Relaxed surfaces of FePd5 (Cmmm)

Miller indices refer to the conventional cell with roughly a = 3.9 Å, b = 11.6 Å, c = 3.9 Å. A slab's termination, or an adsorbate's site, needn't be the most stable one. Unless it was free, the lattice is the bulk crystal's, which may come from another functional.

A (010) slab (2 Fe and 10 Pd atoms, net moment 9.9 μB), relaxed in RPBE:
12
Lattice="3.9392 0 0 0 3.9902 0 0 0 23.9738" pbc="T T F"
Pd 1.97 0 7.185
Pd 0 1.995 7.177
Fe 0 0 9.019
Pd 1.97 1.995 9.059
Pd 1.97 0 10.951
Pd 0 1.995 10.978
Pd 0 0 13.023
Pd 1.97 1.995 12.995
Pd 0 1.995 14.915
Fe 1.97 0 14.954
Pd 0 0 16.789
Pd 1.97 1.995 16.796

A (010) slab with H added as an adsorbate (4 Fe, 1 H and 20 Pd atoms, net moment 19.4 μB), relaxed in RPBE with the first 16 atoms held:
25
Lattice="3.9392 3.9902 0 -3.9392 3.9902 0 0 0 23.9738" pbc="T T F"
Pd 0 1.995 5.927
Pd -1.97 3.99 5.935
Pd 1.97 3.99 5.935
Pd 0 5.985 5.927
Fe 0 0 7.769
Pd -1.97 1.995 7.809
Pd 1.97 1.995 7.809
Fe 0 3.99 7.769
Pd 0 1.995 9.728
Pd -1.97 3.99 9.701
Pd 1.97 3.99 9.701
Pd 0 5.985 9.728
Pd -1.97 1.995 11.745
Pd 1.97 1.995 11.745
Pd 0 0 11.773
Pd 0 3.99 11.773
Pd 0 1.995 13.65
Fe -1.971 3.991 13.684
Fe 1.969 3.99 13.684
Pd 0 5.985 13.686
Pd 0 0.006 15.558
Pd -1.959 1.995 15.566
Pd 1.959 1.995 15.565
Pd 0 3.984 15.558
H -0.006 1.995 15.918

A (010) slab with OH added as an adsorbate (4 Fe, 1 H, 1 O and 20 Pd atoms, net moment 19.6 μB), relaxed in RPBE with the first 16 atoms held:
26
Lattice="3.9392 3.9902 0 -3.9392 3.9902 0 0 0 23.9738" pbc="T T F"
Pd 0 1.995 5.927
Pd -1.97 3.99 5.935
Pd 1.97 3.99 5.935
Pd 0 5.985 5.927
Fe 0 0 7.769
Pd -1.97 1.995 7.809
Pd 1.97 1.995 7.809
Fe 0 3.99 7.769
Pd 0 1.995 9.728
Pd -1.97 3.99 9.701
Pd 1.97 3.99 9.701
Pd 0 5.985 9.728
Pd -1.97 1.995 11.745
Pd 1.97 1.995 11.745
Pd 0 0 11.773
Pd 0 3.99 11.773
Pd 0.065 1.929 13.675
Fe -1.985 4.003 13.686
Fe 1.962 4.002 13.663
Pd -0.039 6.027 13.664
Pd -1.973 2.018 15.48
Pd -0.023 3.997 15.469
Pd -0.008 0.045 15.63
Pd 1.923 2.004 15.636
O -0.848 6.849 17.218
H -0.188 6.192 17.508

A (010) slab with OH added as an adsorbate (4 Fe, 1 H, 1 O and 20 Pd atoms, net moment 19.9 μB), relaxed in RPBE with the first 16 atoms held:
26
Lattice="3.9392 3.9902 0 -3.9392 3.9902 0 0 0 23.9738" pbc="T T F"
Pd 0 1.995 5.927
Pd -1.97 3.99 5.935
Pd 1.97 3.99 5.935
Pd 0 5.985 5.927
Fe 0 0 7.769
Pd -1.97 1.995 7.809
Pd 1.97 1.995 7.809
Fe 0 3.99 7.769
Pd 0 1.995 9.728
Pd -1.97 3.99 9.701
Pd 1.97 3.99 9.701
Pd 0 5.985 9.728
Pd -1.97 1.995 11.745
Pd 1.97 1.995 11.745
Pd 0 0 11.773
Pd 0 3.99 11.773
Pd 0 1.994 13.625
Fe -1.969 3.99 13.678
Fe 1.969 3.99 13.678
Pd 0 5.987 13.704
Pd 0 4.005 15.538
Pd -1.955 5.984 15.549
Pd 1.955 5.984 15.549
Pd 0 7.964 15.54
O 0 1.985 16.815
H 0 1.977 17.788
